Relaxed structures: ScY on amorphous SiO2

The learned potential PET-MAD made the oxide and the electrode by melting and quenching. DFT then relaxed the atoms toward forces of 0.1 eV/Å.

A periodic stack of oxide and electrode (O68Sc21Si34Y21), relaxed in r2SCAN:
144
Lattice="10.5 0 0 0 10.5 0 0 0 26.1672" pbc="T T T"
Si 2.303 8.047 0.022
O 4.085 2.53 0.076
O 1.85 6.492 0.202
O 6.494 8.458 0.294
O 8.826 9.799 0.343
O 8.414 3.993 0.359
Si 5.084 9.27 0.477
Si 2.88 3.248 0.834
O 6.571 2.161 1.062
Si 7.851 8.783 1.121
O 1.793 9.043 1.194
Si 7.92 2.946 1.518
O 8.722 7.454 1.561
O 2.019 2.176 1.676
O 9.096 1.877 1.895
O 3.499 4.31 1.892
O 4.812 9.522 2.061
O 7.337 9.305 2.576
Si 1.565 9.556 2.715
O 0.047 10.191 2.692
O 7.509 3.711 2.906
Si 9.766 1.059 3.14
Si 8.835 7.157 3.134
O 2.459 0.29 3.333
Si 1.976 1.845 3.25
Si 5.863 9.498 3.297
Si 3.596 4.328 3.501
O 1.981 8.244 3.591
O 9.866 5.954 3.66
O 0.456 1.975 3.81
O 7.411 6.837 3.858
O 5.127 4.228 3.957
O 2.92 5.716 3.974
O 6.058 0.382 4.089
O 2.817 2.982 4.08
O 9.568 8.225 4.198
O 8.659 0.806 4.266
Si 6.643 3.783 4.273
O 5.338 8.446 4.374
Si 2.468 7.112 4.63
Si 7.244 0.935 5.041
Si 10.114 6.9 5.014
O 6.741 2.47 5.201
O 7.223 4.787 5.383
Si 7.363 6.372 5.422
O 1.114 6.862 5.572
O 3.491 7.562 5.794
O 8.902 6.575 6.103
Si 5.042 8.377 6.066
O 6.112 6.943 6.256
O 7.416 0.473 6.563
Y 1.642 2.701 6.931
Sc 2.251 7.61 7.676
Sc 6.78 2.235 7.807
Y 9.039 10.229 7.945
Y 5.042 5.501 7.965
Sc 9.631 5.809 8.181
Y 4.973 9.828 8.75
Sc 1.532 0.254 9.117
Sc 9.74 2.775 9.343
Sc 1.817 4.863 9.325
Sc 4.015 2.467 9.592
Sc 0.639 7.825 10.096
Y 7.742 7.684 10.236
Y 3.923 7.161 10.57
Sc 7.377 0.968 10.667
Y 6.585 4.365 10.96
Sc 10.068 5.276 11.409
Sc 1.49 2.262 11.583
Sc 3.024 10.019 11.605
Sc 3.083 4.559 12.222
Sc 6 9.142 12.247
Y 10.036 9.944 12.224
Sc 4.878 1.808 12.699
Sc 9.145 2.527 12.806
Sc 1.651 7.511 13.274
Y 8.506 7.152 13.755
Y 5.005 6.431 14.031
Sc 7.488 0.319 14.261
Y 0.62 4.422 14.537
Y 1.556 1.121 14.633
Y 7.004 3.818 14.631
Y 4.148 9.73 14.676
Sc 3.781 3.546 15.175
Y 10.369 8.983 15.944
Sc 2.506 6.492 16.219
Y 9.221 2.067 16.435
Y 6.662 8.427 16.498
Sc 5.587 1.472 16.598
Y 9.131 5.78 16.948
Y 5.411 5.079 17.524
Y 3.05 9.719 17.727
Y 2.293 2.771 17.751
O 2.85 0.954 19.168
O 7.811 1.114 20.097
O 4.854 5.257 20.126
Si 4.656 9.257 20.124
O 3.042 3.204 20.24
O 9.941 9.915 20.26
O 5.544 0.181 20.494
O 5.667 2.854 20.467
O 5.594 7.865 20.496
Si 2.763 1.606 20.629
Si 6.414 1.481 20.879
Si 4.432 3.83 20.852
Si 8.565 10.478 20.975
O 1.259 1.351 21.166
Si 5.255 6.484 21.201
Si 0.301 0.112 21.492
O 3.715 9.294 21.555
O 7.559 9.394 21.642
O 3.738 1.34 21.914
O 6.46 5.819 22.134
O 9.443 0.706 22.187
O 3.937 6.591 22.174
O 6.991 1.777 22.402
O 4.112 4.062 22.427
O 0.97 9.488 22.43
Si 4.002 10.402 22.686
Si 6.863 9.249 23.119
Si 3.791 5.417 23.29
O 5.529 10.205 23.264
O 6.29 7.831 23.584
Si 6.437 6.238 23.736
Si 7.484 2.275 23.859
O 8.404 3.617 23.85
O 2.884 10.431 23.898
O 2.328 5.445 23.974
Si 1.406 9.739 23.967
O 8.152 9.436 24.079
O 5.037 5.623 24.341
O 6.093 2.474 24.675
O 7.701 5.876 24.689
O 0.158 10.496 24.708
O 8.365 1.328 24.846
O 1.593 8.368 24.776
O 10.293 5.213 25.036
Si 9.058 10.39 25.003
Si 8.743 4.665 25.056
Si 1.406 5.309 25.318
O 5.265 0.232 25.973
Si 5.516 1.833 26.036
O 1.845 3.914 25.986
O 3.902 8.334 26.057

A periodic stack of oxide and electrode (O68Sc21Si34Y21), relaxed in r2SCAN:
144
Lattice="10.5 0 0 0 10.5 0 0 0 27.011" pbc="T T T"
O 4.347 0.53 0.045
O 1.976 6.072 0.284
O 3.332 3.813 0.38
O 6.14 9.195 0.732
Si 7.496 8.352 0.865
O 8.744 9.343 1.119
O 0.491 8.063 1.208
Si 5.104 10.295 1.261
Si 1.373 6.774 1.635
O 0.327 0.165 1.937
Si 3.271 3.189 1.882
O 2.446 1.769 2.004
Si 10.119 9.211 1.961
O 3.949 9.476 2.041
O 5.987 0.825 2.148
O 7.406 7.32 2.111
O 4.763 3.056 2.431
O 0.433 5.653 2.368
O 0.224 2.906 2.578
Si 0.976 1.448 2.667
O 2.465 7.38 2.697
O 2.499 4.228 2.847
Si 0.906 4.295 3.132
O 4.992 7.192 3.06
Si 3.773 8.258 3.09
Si 5.642 1.974 3.249
Si 6.54 7.438 3.478
O 9.817 8.717 3.476
O 6.864 2.804 3.907
O 1.002 1.029 4.238
O 4.691 1.196 4.321
O 6.627 8.858 4.322
O 3.77 9.033 4.533
O 0.713 4.375 4.722
O 7.098 6.585 4.756
Si 9.987 8.256 5.015
O 10.166 6.661 5.134
Si 4.189 10.473 5.246
Si 7.721 2.955 5.32
O 8.721 4.269 5.426
Si 1.213 0.25 5.625
O 8.398 1.527 5.59
O 0.731 9.156 5.608
Si 10.117 5.11 5.667
Si 7.097 8 5.75
O 8.676 8.571 5.943
O 2.788 0.361 5.963
O 5.243 10.278 6.451
O 6.621 3.055 6.554
O 0.485 0.768 6.963
Y 7.175 0.805 7.177
O 0.097 5.135 7.216
Y 4.722 8.475 7.719
Y 5.711 4.342 8.048
Si 10.079 1.614 8.277
Sc 0.584 9.645 8.409
Y 1.867 5.803 8.58
Sc 7.736 7.713 8.672
Y 9.401 4.246 8.969
Sc 3.784 0.85 9.748
Sc 9.078 0.286 10.28
Sc 6.787 2.267 10.35
Sc 5.029 6.66 10.301
Sc 1.18 2.32 10.495
Sc 2.659 8.526 10.453
Y 9.722 7.692 11.045
Y 6.211 9.541 11
Sc 7.32 5.086 11.203
Y 4.187 3.746 11.487
Y 1.112 5.414 12.083
Sc 9.287 2.891 12.277
Y 1.037 10.225 12.509
Sc 4.002 0.341 13.043
Y 3.641 7.43 13.337
Sc 6.456 2.035 13.416
Y 7.397 7.396 13.449
Sc 8.556 10.36 13.429
Sc 2.401 2.97 13.937
Sc 0.223 7.877 14.659
Sc 10.497 1.773 14.803
Y 5.551 4.811 14.805
Sc 9.807 4.895 14.923
Sc 6.126 9.966 15.419
Sc 2.43 5.49 15.663
Sc 2.288 10.106 15.736
Y 4.374 2.01 16.474
Y 7.741 2.547 16.508
Sc 4.412 7.705 16.49
Y 7.811 7.025 16.715
Y 9.326 10.026 16.701
Y 1.046 3.155 17.392
Y 1.035 7.408 17.865
Y 4.975 4.847 18.299
Y 6.193 9.92 18.733
O 0.76 3.13 19.674
Si 4.477 2.341 20.174
O 5.292 0.899 20.515
O 6.413 5.36 20.528
O 8.995 4.168 20.735
O 6.581 9.264 20.708
O 0.744 0.559 20.758
O 2.967 1.96 20.847
O 0.514 8.258 20.756
Si 1.395 2.044 20.861
Si 0.104 4.099 20.895
Si 7.933 5.301 21.246
O 0.643 5.62 21.157
O 8.779 6.685 21.29
O 5.064 3.313 21.463
Si 10.361 6.987 21.603
Si 0.642 9.694 21.625
Si 5.808 10.287 21.642
O 0.733 3.059 21.987
Si 5.728 4.672 21.964
O 4.518 9.613 22.362
O 9.729 9.726 22.439
O 7.242 4.74 22.638
O 1.914 9.578 22.615
O 6.728 0.491 22.791
O 4.677 5.504 22.843
O 10.48 7.41 23.183
Si 3.32 9.186 23.337
O 3.334 7.593 23.643
Si 9.552 8.688 23.698
O 8.107 8.004 23.906
O 0.317 1.673 24.13
Si 4.3 6.399 24.159
Si 6.717 0.546 24.408
O 5.691 7.033 24.722
O 3.502 9.945 24.75
O 8.186 1.088 24.925
O 5.385 1.387 24.852
Si 6.932 8.024 25.033
O 6.449 9.569 25.032
O 9.961 9.65 24.96
Si 9.79 0.793 25.107
O 3.519 5.469 25.25
O 2.729 1.787 25.404
Si 1.185 2.277 25.431
Si 4 0.79 25.511
O 1.344 3.89 25.716
O 0.088 1.461 26.417
Si 2.536 4.828 26.397
O 7.61 7.6 26.443

A periodic stack of oxide and electrode (O68Sc21Si34Y21), relaxed in r2SCAN:
144
Lattice="10.5 0 0 0 10.5 0 0 0 26.2299" pbc="T T T"
O 4.138 2.657 0.045
Si 6.457 8.552 -0.002
O 3.509 7.117 0.073
O 0.82 2.301 0.312
Si 2.96 5.644 0.396
Si 1.546 9.778 0.545
O 1.404 5.788 0.879
Si 0.29 6.98 0.931
O 1.087 8.361 1.111
O 3.878 4.833 1.485
O 5.965 8.508 1.538
Si 4.064 3.204 1.573
O 1.677 0.305 1.779
Si 1.35 1.891 1.799
O 2.688 2.67 2.237
O 9.779 6.887 2.182
O 5.359 2.644 2.375
O 6.748 0.262 2.682
O 0.154 2.201 2.834
Si 6.482 9.156 2.938
Si 6.133 1.617 3.373
O 7.839 8.332 3.352
Si 9.045 7.272 3.57
O 7.327 2.398 4.142
O 5.35 9.053 4.101
O 8.573 5.819 4.172
Si 0.251 2.414 4.427
O 5.149 1.11 4.53
O 0.086 4.026 4.696
O 10.092 7.875 4.678
O 1.633 1.737 4.873
O 9.552 1.681 5.246
Si 9.351 4.922 5.271
Si 4.97 10.157 5.27
Si 8.077 2.318 5.566
O 3.378 10.331 5.645
O 3.587 5.207 5.924
Si 2.637 1.227 6.033
O 8.401 3.866 6.058
O 1.718 7.066 6.093
Si 0.134 7.355 6.128
O 3.538 2.547 6.418
Si 4.61 3.942 6.376
O 9.861 5.931 6.431
O 5.881 9.925 6.55
O 7.529 1.679 6.934
Si 2.713 6.101 6.971
O 1.845 0.995 7.425
O 10.236 8.269 7.395
O 3.71 7.064 7.847
O 1.905 5.124 7.991
Sc 7.137 10.33 8.026
Sc 6.059 2.745 8.298
Y 2.599 2.935 8.543
Y 9.236 3.186 8.467
Y 0.985 9.796 8.495
Y 5.436 5.852 8.72
Sc 8.952 7.233 8.875
Si 3.545 7.886 9.566
Y 1.149 5.564 10.055
Y 4.43 0.24 10.317
Sc 7.325 1.725 10.785
Sc 7.705 4.85 10.75
Y 6.376 8.07 10.938
Sc 9.198 9.623 11.047
Y 0.654 1.863 11.073
Sc 4.668 3.443 11.234
Y 1.857 8.835 11.715
Sc 3.831 6.276 11.879
Sc 9.687 6.72 12.319
Y 9.02 3.136 13.248
Sc 1.544 4.429 13.277
Y 6.868 0.005 13.4
Y 3.235 1.359 13.569
Sc 6.709 6.248 13.757
Y 0.032 0.101 13.965
Sc 4.472 8.473 14.128
Y 6.016 3.143 14.328
Sc 8.795 8.295 14.726
Sc 1.404 7.414 14.753
Sc 3.807 5.35 15.083
Sc 9.418 5.373 15.352
Si 5.233 0.439 15.732
Sc 2.72 9.987 16.038
Y 0.766 2.463 16.083
Sc 6.521 8.527 16.584
Y 7.832 1.25 16.738
Y 6.533 5.192 17.015
Y 4.098 2.837 17.182
Sc 3.73 7.438 17.245
Y 10.42 9.166 17.476
O 10.125 1.074 17.553
Y 1.401 5.445 17.625
Sc 4.819 10.34 18.416
Si 9.845 1.334 19.13
O 8.253 1.404 19.241
Sc 4.423 5.619 19.439
O 10.47 2.727 19.688
O 0.102 10.499 19.788
Y 6.503 2.375 20.053
O 0.863 5.193 20.236
O 0.296 7.894 20.204
O 5.514 0.354 20.346
Si 0.264 3.754 20.867
Si 0.929 6.634 21.05
Si 0.183 9.366 20.959
O 2.442 7.036 21.518
O 4.124 9.079 21.706
O 9.284 9.467 21.701
O 9.483 4.201 21.789
Si 5.349 10.151 21.795
O 1.307 3.038 21.881
O 1.477 9.431 21.946
O 6.75 2.538 22.15
O 6.691 9.317 22.208
Si 2.767 8.464 22.289
O 0.036 6.468 22.396
Si 8.168 9.387 22.849
O 4.997 0.76 22.933
Si 9.837 5.159 23.086
Si 5.845 2.11 23.38
Si 1.115 2.949 23.497
O 8.325 0.206 23.745
O 4.889 3.359 23.812
O 8.497 8.123 23.777
O 0.467 4.377 23.948
O 2.941 8.166 23.867
O 0.1 1.8 23.992
O 8.617 5.593 24.045
O 2.502 2.563 24.174
O 6.538 1.713 24.81
Si 3.698 3.365 24.885
Si 8.584 6.988 24.904
Si 7.719 0.698 25.161
O 3.125 4.837 25.226
O 5.236 8.636 25.164
Si 3.654 8.379 25.311
Si 10.436 1.363 25.542
O 0.44 10.332 25.724
O 9.947 7.017 25.777
O 7.324 7.207 25.897
O 8.885 1.479 25.961
O 2.969 9.65 26.026
O 7.329 9.894 26.03

A periodic stack of oxide and electrode (O68Sc21Si34Y21), relaxed in r2SCAN:
144
Lattice="10.5 0 0 0 10.5 0 0 0 25.901" pbc="T T T"
Si 2.068 2.046 0.018
Si 7.893 3.647 0.174
O 6.631 4.635 0.373
O 4.153 8.512 0.48
O 0.613 2.311 0.703
O 7.515 2.209 0.853
O 9.192 4.168 0.98
Si 5.196 5.067 0.983
O 9.477 9.217 1.054
O 3.154 2.159 1.18
O 1.187 4.827 1.312
Si 0.113 3.629 1.5
O 5.253 6.501 1.747
O 2.69 6.9 1.941
Si 4.106 7.651 1.868
O 4.688 3.996 2.075
O 0.103 7.074 2.195
O 5.434 1.444 2.291
Si 6.998 1.87 2.346
Si 1.381 6.089 2.314
Si 4.182 2.49 2.364
Si 10.096 8.593 2.394
O 0.784 9.53 2.953
O 7.953 0.793 3.104
O 0.042 3.309 3.101
O 4.246 8.601 3.148
O 7.011 3.206 3.31
O 8.867 8.61 3.472
O 8.045 6.08 3.624
O 3.514 2.437 3.831
O 1.48 5.414 3.799
Si 7.882 7.606 4.215
Si 0.627 4.154 4.363
O 6.422 8.148 4.383
Si 8.571 0.768 4.633
Si 4.883 8.629 4.648
Si 0.883 9.905 4.551
O 2.061 0.496 4.758
O 10.033 0.258 4.862
Si 7.181 3.088 4.91
Si 2.639 1.954 5.114
Si 8.48 5.506 5.101
O 4.957 10.211 5.107
O 8.571 2.309 5.163
O 9.904 4.794 5.224
O 1.492 3.166 5.321
O 0.904 8.594 5.429
O 6.018 2.192 5.625
O 7.276 4.541 5.607
O 7.507 10.492 5.594
O 8.477 7.056 5.731
O 4.163 7.742 5.737
Si 6.024 0.547 5.97
O 3.3 1.974 6.585
Y 10.47 7.643 7.109
O 5.72 0.575 7.548
Sc 3.593 7.133 7.543
Sc 2.32 3.548 7.737
Y 5.889 2.877 8.175
Y 3.492 0.395 8.439
Y 6.948 6.561 8.696
Y 9.449 4.257 8.971
Si 1.799 8.693 8.996
Y 10.347 0.487 9.066
Y 6.878 10.137 9.36
Sc 1.479 6.108 9.804
Y 4.222 4.637 10.351
Sc 9.543 7.99 10.421
Sc 4.584 7.996 10.537
Y 1.532 2.763 10.946
Sc 7.434 2.684 11.027
Sc 4.772 1.171 11.437
Sc 6.745 5.838 11.742
Y 2.046 9.376 11.789
Y 9.663 5.145 12.309
Y 9.612 0.685 12.458
Sc 7.325 8.793 12.516
Sc 2.264 6.082 12.99
Sc 4.888 3.791 13.545
Sc 10.192 8.103 13.602
Sc 2.725 1.301 13.868
Y 4.761 7.571 14.014
Sc 7.978 2.831 14.247
Y 0.926 3.639 14.603
Y 5.703 0.429 14.651
Sc 7.472 5.78 14.992
Sc 2.275 8.957 15.403
Y 10.399 0.706 15.706
Y 8.138 8.76 16.024
Sc 3.481 5.41 16.25
Y 0.174 6.46 16.221
Sc 5.894 3.324 16.419
Y 2.989 1.638 17.107
Sc 8.919 3.824 17.09
Sc 4.907 8.831 17.069
O 4.009 3.865 17.638
Y 7.473 0.847 17.92
Sc 0.387 9.209 18.169
Y 7.692 6.599 18.735
Si 6.979 3.65 18.95
Si 3.989 3.691 19.255
O 2.89 2.356 19.489
O 8.157 2.352 19.659
O 0.265 3.375 19.928
O 5.479 3.589 19.86
O 2.85 4.634 20.031
Si 1.848 3.359 20.354
O 0.701 9.056 20.519
Si 9.498 2.521 20.565
O 10.126 1.021 20.735
O 6.77 6.325 20.681
O 9.153 7.133 20.899
Si 10.33 8.008 21.542
Si 0.278 10.351 21.569
Si 7.801 6.641 21.819
O 1.812 3.01 21.937
O 9.041 3.064 22.007
O 9.759 9.335 22.351
O 1.379 0.355 22.641
O 0.71 7.116 22.562
O 7.428 7.921 22.742
O 8.364 5.484 22.81
Si 9.1 4.113 23.233
O 2.886 4.948 23.228
Si 1.718 3.827 23.329
O 0.185 4.347 23.544
O 4.034 7.154 24.041
O 5.466 9.373 24.032
Si 0.955 7.472 24.148
Si 6.938 8.606 24.097
O 1.875 8.804 24.183
Si 1.407 10.335 24.197
O 8.315 3.505 24.518
Si 3.238 5.847 24.519
O 2.155 3.036 24.655
O 10.036 7.81 24.842
O 8.026 9.562 24.77
O 10.424 10.459 24.824
O 1.751 6.356 24.983
Si 4.866 8.166 24.977
O 2.349 0.618 25.22
O 6.372 7.499 25.181
Si 9.484 9.262 25.355
O 4.083 5.126 25.687

A periodic stack of oxide and electrode (O68Sc21Si34Y21), relaxed in r2SCAN:
144
Lattice="10.5 0 0 0 10.5 0 0 0 25.7872" pbc="T T T"
Si 0.341 0.291 0.228
O 5.426 4.429 0.196
Si 0.488 5.965 0.509
O 1.04 1.685 0.755
Si 0.095 3.022 0.796
O 0.653 4.485 1.143
O 4.428 8.06 1.09
O 7.145 9.573 1.116
O 0.519 9.63 1.343
Si 5.343 5.048 1.673
O 0.051 7.032 1.654
O 9.415 2.745 1.893
O 6.587 6.143 1.928
O 3.904 5.71 2.006
Si 0.774 8.334 2.296
Si 3.779 7.304 2.355
O 2.295 7.89 2.531
Si 7.219 9.858 2.706
O 5.906 4.114 2.916
O 8.734 10.392 3.012
O 6.098 0.48 3.095
O 8.536 4.761 3.341
Si 7.03 5.279 3.269
Si 9.324 3.364 3.385
O 4.545 7.568 3.747
O 6.938 8.605 3.716
O 0.191 8.823 3.739
O 0.681 0.968 3.764
O 0.325 3.608 3.922
Si 10.05 10.299 3.945
O 8.618 2.346 4.417
O 2.673 2.626 4.428
Si 1.104 2.355 4.592
O 6.739 6.164 4.585
Si 5.941 7.621 4.566
Si 5.761 0.784 4.658
O 5.186 2.261 4.963
O 4.775 10.237 5.384
O 9.618 0.061 5.526
O 7.136 0.53 5.464
Si 8.502 1.31 5.664
Si 3.752 2.637 5.654
O 0.675 2.163 6.142
O 5.688 7.744 6.154
O 3.813 3.959 6.508
O 3.272 1.332 6.602
Y 1.328 0.082 6.965
Si 4.395 0.093 7.014
O 8.487 2.076 7.063
Y 7.104 6.601 7.548
Sc 4.083 7.958 7.547
O 5.551 0.996 7.835
Sc 10.221 2.921 7.899
Sc 6.925 2.384 8.406
Y 3.508 4.578 8.517
Y 0.009 6.496 8.894
Y 8.927 9.621 9.314
Y 5.215 10.248 9.82
Sc 1.427 0.871 10.009
Sc 8.235 4.617 10.31
Sc 5.533 6.774 10.277
Si 3.455 2.583 10.585
Sc 1.004 3.888 10.618
Y 2.425 7.927 10.603
Sc 9.076 1.834 11.028
Sc 5.929 2.953 11.658
Y 8.263 7.431 11.808
Sc 3.429 5.033 12.151
Y 0.149 9.664 12.423
Sc 7.26 0.04 12.642
Y 3.641 0.658 12.613
Sc 4.971 8.303 13.053
Sc 1.122 2.377 13.348
Y 10.493 5.387 13.307
Sc 8.304 2.921 13.85
Y 6.142 5.532 13.895
Y 2.154 7.619 14.387
Sc 2.947 4.412 15.171
Y 8.89 7.672 15.197
Sc 5.365 2.416 15.269
Y 9.986 0.363 15.388
Sc 3.167 10.46 15.52
Si 10.344 3.358 15.672
Y 6.53 9.976 15.731
Y 4.697 7.277 16.626
Y 7.703 4.626 16.787
Sc 0.815 5.597 16.988
Sc 1.787 2.274 17.165
Y 1.288 8.881 17.661
Sc 4.441 3.977 18.004
Sc 8.126 8.678 18.247
Y 4.645 0.639 18.268
Y 9.088 1.697 18.361
O 1.242 6.745 18.65
O 6.131 4.971 18.673
O 8.357 3.725 18.848
O 0.663 2.381 18.989
O 3.257 2.504 19.043
Si 7.276 4.526 19.748
Si 1.923 2.239 19.977
Si 1.4 6.855 20.24
O 2.032 0.651 20.365
O 8.62 8.287 20.442
O 1.764 8.479 20.389
O 7.978 5.781 20.512
Si 8.915 10.005 20.658
O 2.556 5.824 20.803
O 6.647 3.55 20.884
O 0.021 6.523 21.028
O 1.82 3.274 21.244
Si 8.942 6.856 21.22
Si 1.452 9.886 21.192
O 10.372 9.969 21.51
O 4.226 3.842 21.784
Si 2.741 4.51 21.778
O 7.742 10.294 21.815
Si 5.711 3.281 22.162
O 5.922 1.687 22.514
O 2.357 9.954 22.518
O 8.659 6.859 22.814
Si 7.249 0.81 22.944
O 8.482 1.839 23.281
O 2.351 5.075 23.264
O 6.146 4.13 23.447
O 1.722 7.718 23.616
Si 2.112 9.278 23.945
Si 2.493 6.393 24.195
O 7.038 0.051 24.373
Si 8.634 6.731 24.429
O 4.049 6.775 24.436
O 0.987 10.16 24.682
Si 8.763 2.115 24.847
O 5.974 8.342 24.843
O 3.465 9.304 24.823
Si 6.677 4.288 24.948
O 7.524 5.665 24.937
O 10.01 6.121 25.027
O 8.476 8.246 25.019
O 9.995 3.14 25.074
Si 4.47 8.11 25.269
Si 7.22 9.236 25.321
O 7.465 2.933 25.41
O 9.298 0.746 25.634
O 1.962 6.238 25.709

A periodic stack of oxide and electrode (O68Sc21Si34Y21), relaxed in r2SCAN:
144
Lattice="10.5 0 0 0 10.5 0 0 0 24.6365" pbc="T T T"
O 6.335 3.514 0.036
Si 6.884 4.979 0.379
Si 4.114 6.039 0.443
O 5.613 9.669 0.436
Si 4.317 0.185 0.512
O 9.376 2.861 0.452
O 3.279 4.661 0.727
O 8.199 9.919 0.742
Si 0.558 7.286 0.821
O 0.927 5.703 0.882
O 5.645 5.855 0.874
O 3.052 9.759 0.896
O 9.442 7.336 1.011
O 1.204 3.036 1.408
O 3.558 7.179 1.406
Si 1.852 4.533 1.497
O 8.057 5.056 1.488
O 4.349 1.415 1.582
Si 10.199 2.496 1.812
Si 2.892 8.534 1.933
O 10.023 0.868 2.04
O 1.301 8.169 1.98
Si 8.695 6.395 2.1
Si 8.61 0.053 2.185
O 7.544 1.171 2.678
O 7.473 7.148 2.841
Si 4.489 1.962 3.083
O 2.022 4.793 3.093
O 9.745 3.221 3.201
O 9.843 6.126 3.192
O 5.81 2.93 3.338
O 3.678 8.987 3.274
O 8.518 9.451 3.395
O 3.194 2.578 3.779
Si 6.636 1.619 3.918
O 5.173 0.753 4.012
Si 7.669 8.209 4.032
Si 2.318 3.823 4.342
O 6.137 8.523 4.548
Si 4.448 8.421 4.6
Si 10.023 6.383 4.768
O 3.845 6.934 4.781
Si 9.84 3.207 4.9
O 1.034 3.108 5.071
O 1.065 6.753 5.064
O 8.785 7.531 5.147
O 7.133 1.438 5.419
O 9.59 4.92 5.414
O 2.892 4.732 5.545
Si 2.612 6.397 5.786
O 3.985 9.305 5.889
Y 5.351 0.421 6.529
Sc 8.591 1.512 6.91
Sc 2.345 9.051 7.252
Y 1.398 2.536 7.491
Y 8.799 4.81 7.619
Y 8.794 8.467 7.625
Sc 2.439 5.894 8.547
Y 5.19 3.65 8.734
Y 5.415 7.828 9.069
Sc 0.105 10.439 9.184
Sc 3.401 0.83 9.616
Y 6.814 0.625 9.71
Y 9.324 2.822 10.13
Sc 10.322 6.555 10.069
Sc 2.325 8.395 10.234
Sc 7.135 5.459 10.796
Y 1.977 3.594 11.211
Sc 4.087 5.935 11.394
Y 8.417 8.824 11.55
Sc 5.435 2.803 11.962
Y 1.056 0.265 12.199
Y 4.581 9.35 12.205
Y 9.399 5.23 12.846
Sc 8.861 1.593 13.177
Y 1.595 7.089 13.633
Sc 6.151 6.891 13.673
Sc 6.352 0.458 14.146
Sc 3.435 1.377 14.148
Sc 0.962 3.29 14.478
Sc 6.967 3.861 14.486
Sc 3.994 4.654 14.538
Sc 8.591 8.322 14.676
Sc 0.381 10.07 15.385
Y 3.989 8.953 15.812
Y 9.726 5.629 16.03
Y 8.946 2.043 16.578
Sc 7.081 9.919 16.806
Y 6.335 6.241 16.895
Sc 1.894 1.648 17.074
Y 5.225 2.282 17.067
Y 2.323 5.501 17.267
O 7.019 1.197 18.123
O 3.407 1.319 18.371
Y 9.383 8.463 18.463
Si 6.284 8.564 18.817
O 9.274 1.851 18.865
O 6.534 6.866 19.251
Si 0.365 1.929 19.355
Si 7.804 1.607 19.5
O 5.081 2.558 19.604
O 1.879 5.491 19.603
Si 3.67 1.789 19.876
O 7.438 3.072 20.096
O 0.259 3.364 20.302
O 6.08 9.225 20.347
O 8.634 8.637 20.498
O 0.384 0.763 20.566
O 2.796 2.985 20.56
Si 1.635 4.095 20.599
O 5.598 4.904 20.612
Si 5.977 3.356 20.688
Si 6.588 6.18 20.726
O 7.767 0.621 20.773
O 3.897 0.635 20.97
Si 2.021 6.432 21.014
O 3.498 7.029 21.032
O 8.062 5.655 21.16
Si 7.483 9.547 21.154
O 0.965 7.612 21.34
O 1.784 5.073 21.909
O 5.958 7.119 21.885
Si 0.476 0.505 22.145
O 5.674 2.79 22.173
Si 4.436 7.46 22.289
Si 3.536 0.002 22.407
O 1.952 0.026 22.552
Si 8.727 5.69 22.648
O 4.144 9.013 22.572
O 10.13 9.675 22.56
Si 0.094 8.124 22.652
O 8.131 2.784 22.792
O 9.348 7.148 22.815
O 7.268 9.448 22.805
O 0.093 1.858 22.972
O 9.844 4.551 23.02
Si 6.674 2.555 23.423
Si 9.566 3.003 23.476
O 4.012 6.531 23.544
O 4.087 0.838 23.682
O 7.48 5.588 23.657
O 0.975 7.893 24.009
O 6.725 1.127 24.079
Si 6.998 10.072 24.28
